Relaxed structures: P4/nmm PbClF(001) on R-3m RbYS2(0001)

5 cells of PbClF(001) on 6 of RbYS2(0001), with [100] along [11-20]; the film is strained by +2.9% and −1.0% in the plane and −1.0% along its normal. The learned potential PET-MAD placed the film on the substrate, for up to three pairs of terminations. DFT then relaxed up to 6 Å on each side of the interface, with the rest of the substrate held and the rest of the film rigid, and the same atoms of each slab alone.

The interface (30 Cl, 30 F, 30 Pb, 18 Rb, 36 S and 18 Y atoms), relaxed in r2SCAN+rVV10:
162
Lattice="-2.0237 3.5052 0 -18.2137 -10.5157 0 0 0 57.6" pbc="T T F"
Rb -16.216 -7.026 6.594
Rb -10.145 -3.521 6.594
Rb -4.074 -0.015 6.594
S -14.178 -8.184 8.642
S -8.107 -4.678 8.642
S -2.036 -1.173 8.642
S -18.21 -8.174 8.667
S -12.139 -4.669 8.667
S -6.068 -1.164 8.667
Y -16.213 -9.359 10.143
Y -10.142 -5.854 10.143
Y -14.154 -5.836 10.1
Y -8.083 -2.331 10.1
Y -4.071 -2.348 10.143
Y -2.012 1.175 10.1
S -16.178 -7.001 11.606
S -12.159 -7.017 11.606
S -10.107 -3.496 11.606
S -6.088 -3.512 11.606
S -4.036 0.01 11.606
S -0.017 -0.007 11.606
Rb -18.214 -8.179 13.915
Rb -14.166 -8.179 13.915
Rb -12.142 -4.674 13.915
Rb -8.095 -4.674 13.915
Rb -6.071 -1.168 13.915
Rb -2.024 -1.168 13.915
S -16.19 -9.347 16.247
S -14.166 -5.842 16.247
S -10.119 -5.842 16.247
S -8.095 -2.337 16.247
S -4.048 -2.337 16.247
S -2.024 1.168 16.247
Y -16.19 -7.011 17.723
Y -12.142 -7.011 17.723
Y -10.119 -3.505 17.723
Y -6.071 -3.505 17.723
Y -4.048 0 17.723
Y 0 0 17.723
S -18.214 -8.179 19.2
S -14.166 -8.179 19.2
S -12.142 -4.674 19.2
S -8.095 -4.674 19.2
S -6.071 -1.168 19.2
S -2.024 -1.168 19.2
Rb -16.19 -9.347 21.532
Rb -14.166 -5.842 21.532
Rb -10.119 -5.842 21.532
Rb -8.095 -2.337 21.532
Rb -4.048 -2.337 21.532
Rb -2.024 1.168 21.532
S -6.068 -3.501 23.847
S -4.063 -0.006 23.843
S -18.198 -10.504 23.853
S -16.199 -7.014 23.857
S -12.132 -7.002 23.859
S -10.135 -3.512 23.855
Y -14.153 -8.169 25.333
Y -8.083 -4.664 25.329
Y -2.011 -1.158 25.312
Y -18.23 -8.186 25.367
Y -12.164 -4.684 25.369
Y -6.098 -1.181 25.354
S -16.184 -9.341 26.816
S -14.177 -5.846 26.802
S -10.115 -5.837 26.813
S -8.109 -2.342 26.793
S -4.049 -2.334 26.789
S -2.038 1.163 26.778
Rb -16.17 -6.995 28.903
Rb -10.123 -3.504 28.9
Rb -4.043 0.009 28.859
Cl -14.022 -8.081 31.587
Cl -10.28 -5.92 31.609
Cl -3.051 -1.746 31.641
Cl -17.575 -10.129 31.671
Cl -6.742 -3.876 31.66
Pb -13.197 -5.262 32.705
Pb -16.862 -7.377 32.816
Pb -9.532 -3.147 32.822
Pb -5.958 -1.083 32.757
Pb -2.225 1.073 32.764
F -12.168 -7.007 34.141
F -15.802 -9.103 34.238
F -18.65 -8.411 34.21
F -14.965 -6.284 34.171
F -8.534 -4.907 34.241
F -11.383 -4.216 34.177
F -4.889 -2.804 34.186
F -7.704 -2.092 34.209
F -1.235 -0.693 34.188
F -4.068 0.007 34.17
Pb -3.064 -1.749 35.635
Pb -17.64 -10.163 35.714
Pb -13.977 -8.049 35.659
Pb -10.365 -5.965 35.662
Pb -6.701 -3.85 35.714
Cl -16.822 -7.356 36.677
Cl -13.179 -5.253 36.677
Cl -9.537 -3.15 36.677
Cl -5.894 -1.047 36.677
Cl -2.251 1.056 36.677
Cl -17.632 -10.159 38.806
Cl -13.989 -8.055 38.806
Cl -10.346 -5.952 38.806
Cl -6.703 -3.849 38.806
Cl -3.061 -1.746 38.806
Pb -16.823 -7.354 39.835
Pb -13.18 -5.251 39.835
Pb -9.537 -3.148 39.835
Pb -5.895 -1.045 39.835
Pb -2.252 1.058 39.835
F -15.812 -9.108 41.309
F -18.644 -8.407 41.294
F -12.169 -7.005 41.309
F -15.001 -6.304 41.294
F -8.527 -4.901 41.309
F -11.358 -4.201 41.294
F -4.884 -2.798 41.309
F -7.716 -2.098 41.294
F -1.241 -0.695 41.309
F -4.073 0.005 41.294
Pb -17.63 -10.156 42.766
Pb -13.988 -8.053 42.766
Pb -10.345 -5.949 42.766
Pb -6.702 -3.846 42.766
Pb -3.059 -1.743 42.766
Cl -16.822 -7.356 43.797
Cl -13.179 -5.253 43.797
Cl -9.537 -3.15 43.797
Cl -5.894 -1.047 43.797
Cl -2.251 1.056 43.797
Cl -17.632 -10.159 45.926
Cl -13.989 -8.055 45.926
Cl -10.346 -5.952 45.926
Cl -6.703 -3.849 45.926
Cl -3.061 -1.746 45.926
Pb -16.825 -7.356 46.974
Pb -13.182 -5.252 46.974
Pb -9.539 -3.149 46.974
Pb -5.897 -1.046 46.974
Pb -2.254 1.057 46.974
F -15.809 -9.108 48.447
F -18.64 -8.412 48.432
F -12.166 -7.005 48.447
F -14.998 -6.309 48.432
F -8.523 -4.902 48.447
F -11.355 -4.206 48.432
F -4.88 -2.799 48.447
F -7.712 -2.103 48.432
F -1.238 -0.696 48.447
F -4.069 0.001 48.432
Pb -17.649 -10.163 49.915
Pb -14.006 -8.06 49.915
Pb -10.364 -5.957 49.915
Pb -6.721 -3.854 49.915
Pb -3.078 -1.75 49.915
Cl -16.814 -7.348 50.979
Cl -13.171 -5.245 50.979
Cl -9.528 -3.142 50.979
Cl -5.885 -1.038 50.979
Cl -2.243 1.065 50.979

The strained slab of P4/nmm PbClF(001) alone (30 Cl, 30 F and 30 Pb atoms), relaxed in r2SCAN+rVV10:
90
Lattice="-2.0237 3.5052 0 -18.2137 -10.5157 0 0 0 33.6" pbc="T T F"
Cl -17.604 -10.143 7.16
Cl -13.961 -8.043 7.16
Cl -10.318 -5.939 7.162
Cl -6.676 -3.836 7.166
Cl -3.035 -1.732 7.165
Pb -16.881 -7.383 8.22
Pb -13.238 -5.282 8.22
Pb -9.595 -3.179 8.22
Pb -5.954 -1.075 8.223
Pb -2.312 1.03 8.22
F -15.821 -9.11 9.684
F -18.638 -8.396 9.679
F -12.174 -7.009 9.685
F -14.993 -6.295 9.677
F -8.534 -4.907 9.686
F -11.348 -4.196 9.681
F -4.891 -2.801 9.688
F -7.707 -2.092 9.681
F -1.249 -0.698 9.687
F -4.065 0.014 9.681
Pb -17.646 -10.163 11.144
Pb -14.004 -8.062 11.142
Pb -10.36 -5.961 11.146
Pb -6.719 -3.858 11.145
Pb -3.075 -1.752 11.145
Cl -16.824 -7.357 12.181
Cl -13.182 -5.254 12.181
Cl -9.539 -3.151 12.181
Cl -5.896 -1.048 12.181
Cl -2.253 1.055 12.181
Cl -17.634 -10.159 14.311
Cl -13.991 -8.056 14.311
Cl -10.348 -5.953 14.311
Cl -6.705 -3.85 14.311
Cl -3.063 -1.747 14.311
Pb -16.825 -7.355 15.34
Pb -13.182 -5.252 15.34
Pb -9.54 -3.149 15.34
Pb -5.897 -1.046 15.34
Pb -2.254 1.057 15.34
F -15.814 -9.109 16.814
F -18.646 -8.408 16.798
F -12.171 -7.006 16.814
F -15.003 -6.305 16.798
F -8.529 -4.902 16.814
F -11.361 -4.202 16.798
F -4.886 -2.799 16.814
F -7.718 -2.099 16.798
F -1.243 -0.696 16.814
F -4.075 0.004 16.798
Pb -17.633 -10.157 18.27
Pb -13.99 -8.054 18.27
Pb -10.347 -5.95 18.27
Pb -6.704 -3.847 18.27
Pb -3.062 -1.744 18.27
Cl -16.824 -7.357 19.301
Cl -13.182 -5.254 19.301
Cl -9.539 -3.151 19.301
Cl -5.896 -1.048 19.301
Cl -2.253 1.055 19.301
Cl -17.634 -10.159 21.431
Cl -13.991 -8.056 21.431
Cl -10.348 -5.953 21.431
Cl -6.705 -3.85 21.431
Cl -3.063 -1.747 21.431
Pb -16.827 -7.357 22.478
Pb -13.184 -5.253 22.478
Pb -9.541 -3.15 22.478
Pb -5.899 -1.047 22.478
Pb -2.256 1.056 22.478
F -18.642 -8.413 23.936
F -15 -6.31 23.936
F -11.357 -4.207 23.936
F -7.714 -2.104 23.936
F -4.071 0 23.936
F -15.811 -9.109 23.952
F -12.168 -7.006 23.952
F -8.525 -4.903 23.952
F -4.882 -2.8 23.952
F -1.24 -0.697 23.952
Pb -17.651 -10.164 25.419
Pb -14.008 -8.061 25.419
Pb -10.366 -5.958 25.419
Pb -6.723 -3.855 25.419
Pb -3.08 -1.752 25.419
Cl -16.816 -7.349 26.483
Cl -13.173 -5.246 26.483
Cl -9.53 -3.143 26.483
Cl -5.888 -1.039 26.483
Cl -2.245 1.064 26.483
